Relaxed structures: In0.125Al0.375Ga0.5As/In0.5625Al0.4375As on InP(001)

Each layer is strained to the substrate's lattice, and an alloy is one quasirandom cell.

Bulk In0.125Al0.375Ga0.5As, strained in its (001) plane (6 Al, 16 As, 8 Ga and 2 In atoms), relaxed in r2SCAN+rVV10:
32
Lattice="8.3226 0 0 0 8.3226 0 0 0 11.0846" pbc="T T T"
In 0 0 0.691
In 4.161 0 0.689
Ga 0.002 4.159 0.688
Al 4.161 4.159 0.684
As 2.081 4.161 2.077
As 6.242 4.162 2.078
As 2.081 -0.001 2.246
As 6.242 0 2.251
Ga 2.08 2.116 3.516
Ga 6.242 2.118 3.514
Ga 2.08 6.206 3.517
Al 6.242 6.209 3.512
As 0 2.095 4.875
As 4.161 2.094 4.878
As -0.001 6.227 4.871
As 4.162 6.229 4.875
Ga 0.002 0 6.237
Al 4.161 0 6.24
Ga 0.001 4.161 6.233
Ga 4.161 4.16 6.232
As 2.08 0.002 7.622
As 2.081 4.166 7.577
As 6.242 4.161 7.581
As 6.242 8.321 7.624
Ga 2.078 2.115 8.955
Al 6.243 2.11 8.954
Al 2.079 6.215 8.963
Al 6.243 6.212 8.958
As 4.162 2.175 10.304
As 8.322 2.173 10.306
As -0.001 6.146 10.304
As 4.162 6.144 10.303

A superlattice of the two layers (19 Al, 48 As, 12 Ga and 17 In atoms), relaxed in r2SCAN:
96
Lattice="8.3226 0 0 0 8.3226 0 0 0 34.3434" pbc="T T T"
In 8.308 8.302 0.646
Al 4.176 4.175 0.7
Ga 8.31 4.173 0.687
In 4.175 8.303 0.689
As 2.078 4.163 2.063
As 6.245 4.185 2.097
As 2.069 8.321 2.211
As 6.254 8.31 2.248
Ga 2.076 2.112 3.495
Ga 6.246 2.116 3.501
Ga 2.076 6.211 3.501
Al 6.245 6.216 3.527
As 0.001 2.094 4.864
As 4.159 2.092 4.862
As 0.006 6.231 4.87
As 4.155 6.234 4.868
Ga 0.004 0.002 6.23
Al 4.158 0.002 6.229
Ga 0.003 4.161 6.224
Ga 4.158 4.16 6.22
As 2.081 0.003 7.61
As 6.241 0 7.61
As 2.079 4.166 7.569
As 6.243 4.162 7.569
Ga 2.076 2.113 8.938
Al 6.245 2.108 8.938
Al 2.077 6.218 8.948
Al 6.245 6.215 8.943
As 0 2.164 10.293
As 4.161 2.174 10.278
As 4.161 6.147 10.28
As 0 6.156 10.295
In 4.16 0.004 11.747
Ga 0.002 4.157 11.745
Al 4.16 4.157 11.733
In 0.003 0.003 11.787
As 2.086 4.158 13.127
As 6.237 4.158 13.118
As 2.103 0.002 13.333
As 6.221 0.009 13.327
Al 6.226 6.196 14.55
Ga 2.1 2.131 14.591
Ga 6.223 2.135 14.583
Ga 2.101 6.191 14.58
As 8.321 2.092 15.9
As 4.184 6.127 15.949
As 8.306 6.226 15.859
As 4.164 2.19 15.99
Al 4.178 4.178 17.447
In 4.182 8.305 17.448
In 8.3 4.175 17.453
In 8.3 8.303 17.452
As 6.14 4.159 18.944
As 2.178 4.254 18.864
As 2.08 8.232 19.003
As 6.24 0.004 19.083
In 2.095 2.129 20.397
Al 6.225 2.128 20.369
Al 2.095 6.193 20.356
Al 6.226 6.197 20.353
As 4.164 6.138 21.719
As 8.318 6.125 21.694
As 4.281 2.178 21.848
As 8.204 2.187 21.82
Al 4.195 4.197 23.235
Al 8.288 4.195 23.229
In 4.198 8.282 23.232
In 8.279 8.281 23.229
As 2.081 4.167 24.531
As 6.241 4.279 24.649
As 2.087 0.004 24.732
As 6.229 8.219 24.852
In 2.104 2.144 26.21
In 6.223 2.14 26.209
In 2.102 6.188 26.21
Al 6.226 6.193 26.209
As 8.214 6.225 27.622
As 0.002 2.083 27.744
As 4.277 6.128 27.709
As 4.165 2.185 27.83
Al 4.199 4.195 29.228
In 8.284 4.195 29.244
In 4.201 8.281 29.241
In 8.281 8.275 29.25
As 2.184 4.286 30.625
As 6.137 4.166 30.755
As 2.082 8.203 30.776
As 6.239 8.319 30.905
In 2.1 2.135 32.126
Al 6.221 2.134 32.169
Al 2.101 6.185 32.164
Al 6.223 6.19 32.18
As 0.003 6.119 33.503
As 4.159 6.135 33.549
As 4.251 2.181 33.622
As 8.235 2.194 33.575
